Relaxed surfaces of Hf2Nb2AlGaMn6 (R3m)

Miller indices refer to the conventional cell with roughly a = 5.1 Å, c = 24.8 Å. A slab's termination, or an adsorbate's site, needn't be the most stable one. Unless it was free, the lattice is the bulk crystal's, which may come from another functional.

A (01-12) slab (3 Al, 3 Ga, 6 Hf, 18 Mn and 6 Nb atoms, net moment 0.3 μB), relaxed in r2SCAN with the first 12 atoms held:
36
Lattice="5.0105 0 0 -0.0398 8.8904 0 0 0 25.9476" pbc="T T F"
Hf 0.354 1.472 11.671
Hf 2.841 5.926 11.673
Mn 2.887 2.952 12.184
Mn 0.362 7.403 12.184
Nb 0.4 4.369 12.678
Nb 2.885 8.813 12.677
Mn 1.724 2.18 14.254
Mn 4.22 2.207 14.268
Al 2.939 4.418 14.277
Mn 4.211 6.635 14.256
Mn 1.697 6.656 14.27
Ga 0.414 8.864 14.277
Hf 2.725 2.956 7.625
Hf 0.196 7.412 7.616
Mn 2.767 0.025 7.864
Mn 0.245 4.461 7.863
Nb 0.23 1.433 8.584
Nb 2.719 5.879 8.594
Ga 2.777 1.453 10.103
Mn 1.549 3.702 10.085
Mn 4.068 3.661 10.064
Al 0.247 5.9 10.097
Mn 1.541 8.117 10.063
Mn 4.036 8.151 10.084
Hf 0.494 4.434 15.829
Hf 2.977 8.874 15.811
Mn 3.034 5.9 16.339
Mn 0.547 1.458 16.357
Nb 3.084 2.897 16.912
Nb 0.566 7.345 16.903
Mn 4.431 0.627 18.36
Mn 1.95 0.715 18.42
Al 0.558 2.94 18.433
Mn 1.903 5.118 18.363
Mn 4.428 5.203 18.418
Ga 3.049 7.387 18.385

A (10-11) slab (3 Al, 3 Ga, 6 Hf, 18 Mn and 6 Nb atoms, net moment 0.8 μB), relaxed in r2SCAN with the first 12 atoms held:
36
Lattice="5.0105 0 0 -2.3818 8.493 0 0 0 27.2831" pbc="T T F"
Nb -2.269 8.422 11.866
Mn 1.41 2.704 12.13
Mn 3.924 2.679 12.128
Mn 0.218 6.946 12.131
Hf 2.696 5.404 12.411
Al 2.653 0.757 13.234
Nb 0.257 4.549 14.049
Mn 2.743 3.078 14.312
Mn -0.945 7.29 14.313
Mn 1.552 7.32 14.313
Hf 0.212 1.54 14.592
Ga 2.796 5.379 15.417
Mn 1.223 1.95 7.699
Mn 2.574 6.029 7.693
Mn 3.635 2.113 7.764
Nb -0.037 7.6 7.752
Hf 0.068 4.693 8.126
Al 2.541 8.486 8.823
Nb 2.599 3.837 9.716
Mn 0.111 2.342 9.908
Mn -1.088 6.601 9.92
Mn 1.441 6.518 9.982
Hf 2.556 0.77 10.222
Ga 0.112 4.635 11.062
Nb 2.769 0.716 16.261
Mn -0.951 3.444 16.514
Mn 1.563 3.434 16.501
Mn 2.848 7.673 16.52
Hf 0.349 6.133 16.712
Al 0.305 1.489 17.558
Nb 2.952 5.334 18.375
Mn 0.425 3.81 18.703
Mn -0.725 8.046 18.655
Mn 1.716 7.985 18.716
Hf 2.91 2.379 18.827
Ga 0.352 6.026 19.652

A (11-20) slab (5 Al, 5 Ga, 10 Hf, 30 Mn and 10 Nb atoms, net moment 0.4 μB), relaxed in r2SCAN with the first 16 atoms held:
60
Lattice="8.865 0 0 2.994 8.3712 0 0 0 27.5281" pbc="T T F"
Mn 0.894 2.057 12.507
Mn 5.321 2.081 12.516
Mn 6.823 6.232 12.508
Mn 2.386 6.262 12.518
Hf 3.136 0.508 13.782
Mn 7.584 2.07 13.768
Nb 3.162 3.565 13.762
Ga 6.105 4.151 13.788
Hf 9.065 4.684 13.783
Mn 4.647 6.251 13.769
Nb 9.091 7.751 13.762
Al 3.17 8.336 13.788
Mn 5.419 2.036 15.01
Mn 0.981 2.06 15.02
Mn 2.483 6.211 15.012
Mn 6.911 6.241 15.021
Mn 0.964 2.289 7.531
Mn 6.865 6.442 7.528
Ga 5.963 4.194 8.712
Al 3.018 8.369 8.674
Hf 3.007 0.574 8.823
Mn 7.431 2.131 8.755
Hf 8.936 4.763 8.835
Mn 4.505 6.284 8.777
Nb 2.963 3.577 8.942
Nb 8.865 7.76 8.94
Mn 5.216 2.087 9.912
Mn 2.278 6.265 9.919
Mn 0.842 2.092 10.022
Mn 6.775 6.28 10.04
Nb 4.583 7.763 11.245
Al 4.507 0.003 11.304
Hf 7.478 0.519 11.256
Mn 3.052 2.095 11.3
Nb 7.518 3.576 11.255
Ga 1.567 4.186 11.305
Hf 4.539 4.695 11.271
Mn 8.984 6.28 11.304
Hf 7.659 0.491 16.289
Mn 3.242 2.03 16.27
Nb 7.713 3.57 16.268
Ga 1.777 4.121 16.263
Hf 4.726 4.662 16.272
Mn 9.17 6.221 16.264
Nb 4.769 7.76 16.276
Al 7.703 8.307 16.266
Mn 1.073 2.002 17.524
Mn 7.001 6.185 17.522
Mn 5.481 2.011 17.582
Mn 2.556 6.202 17.574
Nb 3.375 3.559 18.591
Nb 9.281 7.733 18.596
Hf 3.376 0.49 18.698
Hf 9.297 4.673 18.687
Mn 7.741 2.042 18.786
Mn 4.818 6.196 18.757
Ga 6.238 4.087 18.878
Al 3.311 8.276 18.906
Mn 1.402 2.215 20.011
Mn 7.304 6.342 20.02

A (10-14) slab (3 Al, 3 Ga, 6 Hf, 18 Mn and 6 Nb atoms, net moment 0.5 μB), relaxed in r2SCAN with the first 12 atoms held:
36
Lattice="5.0105 0 0 0.2868 10.2207 0 0 0 24.9847" pbc="T T F"
Mn 1.255 1.276 11.137
Mn 3.752 1.3 11.128
Mn 1.397 6.379 11.143
Mn 3.894 6.406 11.13
Nb 2.599 3.788 12.075
Nb 2.742 8.899 12.075
Mn 0.075 2.57 12.941
Mn 0.218 7.677 12.945
Al 4.994 0.012 12.958
Ga 5.137 5.123 12.958
Hf 2.554 1.299 13.851
Hf 2.696 6.403 13.857
Mn 3.687 3.753 7.449
Mn 3.824 8.898 7.441
Mn 1.09 3.962 7.456
Mn 1.22 9.118 7.461
Nb 4.868 1.241 8.606
Nb 4.99 6.338 8.612
Mn 2.441 0.051 9.246
Ga 2.415 2.584 9.33
Mn 2.586 5.144 9.261
Al 2.559 7.695 9.327
Hf 5.024 3.864 10.231
Hf 5.162 8.977 10.223
Mn 1.55 8.918 14.74
Mn 1.41 3.813 14.753
Mn 3.876 3.845 14.764
Mn 4.016 8.951 14.759
Nb 0.136 1.253 15.656
Nb 0.279 6.364 15.662
Mn 2.687 5.104 16.638
Mn 2.832 10.188 16.627
Al 2.662 2.485 16.65
Ga 2.792 7.603 16.652
Hf 0.203 3.858 17.204
Hf 0.334 8.938 17.19

A (11-26) slab (5 Al, 5 Ga, 10 Hf, 30 Mn and 10 Nb atoms, net moment 0.3 μB), relaxed in r2SCAN with the first 22 atoms held:
60
Lattice="8.865 0 0 2.8094 9.7905 0 0 0 24.9439" pbc="T T F"
Mn 1.898 3.817 11.022
Mn 3.301 8.708 11.02
Nb 4.935 0.21 11.782
Nb 6.34 5.105 11.781
Al 7.879 0.7 12.103
Mn 4.159 3.168 12.092
Mn 8.598 3.152 12.072
Ga 9.283 5.595 12.104
Mn 10.001 8.038 12.068
Mn 5.565 8.059 12.091
Hf 1.975 1.169 12.375
Hf 3.379 6.056 12.372
Mn 6.423 2.519 13.163
Mn 7.826 7.41 13.161
Nb 2 3.806 13.922
Nb 3.405 8.702 13.922
Mn 4.257 1.854 14.212
Mn 8.684 1.87 14.233
Ga 4.943 4.297 14.244
Mn 5.661 6.74 14.208
Mn 10.089 6.76 14.231
Al 6.348 9.192 14.244
Mn 2.465 0.982 7.672
Al 7.766 3.278 7.724
Mn 3.898 5.881 7.661
Mn 7.133 0.853 7.815
Nb 4.706 2.792 7.781
Mn 8.581 5.779 7.812
Nb 6.109 7.699 7.79
Ga 9.159 8.173 7.758
Hf 1.791 3.741 8.197
Hf 3.164 8.604 8.192
Mn 4.873 0.283 8.804
Mn 6.29 5.188 8.795
Nb 9.282 1.49 9.672
Nb 10.692 6.38 9.687
Mn 4.083 4.388 9.816
Mn 5.481 9.271 9.812
Mn 8.515 4.436 9.929
Mn 9.918 9.33 9.939
Al 3.317 1.94 10.016
Ga 4.72 6.829 10.02
Hf 6.329 2.488 10.23
Hf 7.732 7.372 10.239
Hf 7.888 4.763 14.491
Hf 9.301 9.661 14.506
Mn 2.068 1.22 15.273
Mn 3.477 6.113 15.28
Nb 6.482 2.536 15.997
Nb 7.892 7.431 15.99
Mn 8.771 0.454 16.307
Mn 10.168 5.318 16.268
Mn 4.328 0.582 16.418
Mn 5.734 5.463 16.432
Ga 9.454 2.913 16.482
Hf 3.575 3.421 16.505
Al 10.85 7.805 16.488
Hf 5.002 8.324 16.518
Mn 7.958 4.738 17.424
Mn 9.343 9.666 17.44

A (11-23) slab (5 Al, 5 Ga, 10 Hf, 30 Mn and 10 Nb atoms), relaxed in r2SCAN with the first 21 atoms held:
60
Lattice="8.865 0 0 -1.5308 8.7578 0 0 0 26.9654" pbc="T T F"
Nb 7.502 2.723 11.512
Ga 1.58 3.278 11.705
Hf 4.54 3.79 11.852
Mn 0.894 0.901 12.271
Mn 5.321 0.922 12.286
Mn 0.122 5.296 12.286
Nb 4.566 6.735 12.709
Al 7.51 7.289 12.9
Hf 1.606 7.81 13.05
Mn 7.584 0.554 13.483
Mn 2.386 4.928 13.483
Mn 6.823 4.902 13.466
Nb 3.162 1.987 13.905
Ga 6.105 2.542 14.098
Hf 0.2 3.054 14.245
Mn 0.981 0.186 14.679
Mn 5.419 0.165 14.664
Mn 4.647 4.56 14.679
Nb 0.226 5.999 15.101
Al 3.17 6.553 15.293
Hf 6.13 7.074 15.443
Mn -0.014 6.819 7.533
Al 0.004 0.045 8.019
Nb 4.296 8.146 8.222
Hf 2.961 0.434 8.341
Mn 2.247 6.405 8.599
Mn 7.396 2.04 8.675
Mn 6.693 6.4 8.715
Nb 2.948 3.477 9.328
Ga 5.905 3.996 9.269
Hf 0.054 4.516 9.47
Mn 5.22 1.592 9.761
Mn 0.848 1.686 9.813
Mn 4.516 6.071 9.895
Nb 0.071 7.462 10.338
Al 2.95 7.996 10.58
Hf 5.951 8.543 10.652
Mn 2.312 5.587 11.035
Mn 3.071 1.307 11.085
Mn 6.744 5.644 11.089
Mn 1.71 8.57 15.848
Mn 2.468 4.178 15.873
Mn 6.895 4.191 15.92
Nb 7.706 1.234 16.311
Ga 1.792 1.815 16.493
Hf 4.743 2.32 16.605
Mn -0.457 8.175 17.045
Mn 0.304 3.799 17.128
Mn 3.929 8.192 17.102
Nb 4.745 5.309 17.342
Hf 1.788 6.315 17.749
Al 7.637 5.825 17.766
Mn 6.886 3.367 18.324
Mn 6.208 7.897 18.263
Mn 2.833 3.5 18.402
Nb 3.338 0.494 18.474
Ga 6.158 1.063 18.948
Hf 0.313 1.52 18.877
Mn 3.904 7.234 19.424
Mn -0.104 7.69 19.543

A (02-21) slab (5 Al, 5 Ga, 10 Hf, 30 Mn and 10 Nb atoms, net moment 1.1 μB), relaxed in r2SCAN with the first 24 atoms held:
60
Lattice="5.0105 0 0 -2.4216 16.8143 0 0 0 25.6147" pbc="T T F"
Hf 2.696 4.297 10.808
Mn 0.218 5.858 10.938
Mn -0.984 14.236 10.929
Mn 1.512 14.265 10.936
Nb 2.742 7.353 11.065
Ga 2.756 12.104 11.499
Hf 0.212 -0.001 11.91
Mn 2.743 1.557 12.039
Mn 1.542 9.94 12.032
Mn -0.972 9.964 12.04
Nb 0.257 3.046 12.167
Al 0.271 7.798 12.601
Hf 0.314 12.498 13.013
Mn 4.066 5.624 13.134
Mn 1.552 5.653 13.142
Mn 2.847 14.06 13.143
Nb 0.36 15.554 13.27
Ga 2.796 3.492 13.704
Hf 2.841 8.201 14.116
Mn 1.582 1.328 14.237
Mn 4.078 1.351 14.245
Mn 0.362 9.759 14.244
Nb 2.885 11.247 14.372
Al -2.111 15.999 14.807
Mn 0.091 1.816 7.539
Hf 2.593 0.386 7.623
Mn -1.178 10.532 7.669
Mn 1.268 10.634 7.695
Nb 2.492 3.236 7.978
Al 2.614 8.245 8.149
Mn 0.218 14.433 8.597
Mn 1.394 6.017 8.714
Mn 3.843 6.056 8.725
Hf 2.7 13.009 8.688
Nb 2.694 16.011 8.972
Ga 0.085 3.866 9.264
Hf 0.157 8.611 9.676
Mn 1.469 1.786 9.823
Mn 2.738 10.192 9.808
Mn 3.984 1.676 9.865
Nb 0.215 11.706 9.996
Al 0.209 16.395 10.402
Hf 0.363 3.882 15.162
Mn 1.658 13.831 15.285
Mn -0.81 13.861 15.298
Mn 2.873 5.44 15.361
Nb 0.406 6.981 15.544
Ga 0.415 11.727 15.923
Hf 0.478 16.404 16.27
Mn -0.798 9.533 16.439
Mn 1.754 9.592 16.438
Mn 0.439 1.053 16.528
Nb 2.974 2.659 16.547
Al 2.876 7.382 17.001
Hf 2.979 12.254 17.299
Nb -1.958 15.028 17.434
Mn 1.762 5.065 17.524
Mn -0.72 5.196 17.527
Mn 0.503 13.819 17.653
Ga 0.368 2.986 17.965

A (01-18) slab (5 Al, 5 Ga, 10 Hf, 30 Mn and 10 Nb atoms, net moment 2.7 μB), relaxed in r2SCAN with the first 16 atoms held:
60
Lattice="5.0105 0 0 -0.3664 14.5113 0 0 0 27.7788" pbc="T T F"
Al 0.271 0.035 12.61
Mn 2.704 3.68 12.613
Ga 0.087 7.291 12.611
Mn 2.52 10.931 12.61
Nb 0.217 4.55 13.828
Nb 0.034 11.806 13.828
Mn 1.542 1.861 13.868
Mn 4.039 1.87 13.891
Hf 2.656 6.397 13.895
Mn 1.357 9.11 13.86
Mn 3.854 9.123 13.887
Hf 2.475 13.658 13.901
Mn 0.362 0.062 15.168
Ga 2.756 3.673 15.166
Mn 0.178 7.313 15.165
Al 2.573 10.928 15.166
Mn 2.537 3.899 7.45
Mn 1.348 1.873 8.742
Mn 3.883 1.882 8.768
Mn 3.669 9.097 8.782
Mn 1.156 9.181 8.759
Nb 0.053 4.541 8.891
Hf 2.557 6.385 8.882
Hf 2.414 13.67 8.909
Nb 0.041 11.921 9.066
Mn 0.271 0.005 9.976
Mn 0.1 7.297 9.989
Ga 2.528 10.973 9.984
Al 2.61 3.663 10.076
Nb 2.745 0.906 11.253
Hf 0.177 2.767 11.348
Mn 1.377 5.484 11.348
Mn 3.9 5.474 11.314
Nb 2.576 8.154 11.252
Mn 1.119 12.683 11.319
Hf 0 10.034 11.364
Mn 3.62 12.774 11.387
Nb 2.882 0.902 16.41
Hf 0.302 2.765 16.443
Mn 1.502 5.509 16.428
Mn 4.029 5.495 16.404
Nb 2.705 8.169 16.383
Mn 3.848 12.753 16.431
Hf 0.126 10.033 16.467
Mn 1.32 12.764 16.454
Mn 2.831 3.712 17.723
Al 0.219 7.321 17.725
Mn 2.639 10.928 17.703
Ga 0.406 0.019 17.825
Nb 0.343 4.564 18.838
Hf 2.779 6.423 18.888
Nb 0.112 11.79 18.854
Hf 2.569 13.63 18.908
Mn 1.709 1.919 18.978
Mn 4.203 1.939 19.026
Mn 1.458 9.144 19.08
Mn 3.964 9.151 19.085
Al 2.884 3.995 20.246
Ga 2.646 11.208 20.197
Mn 0.236 6.955 20.366
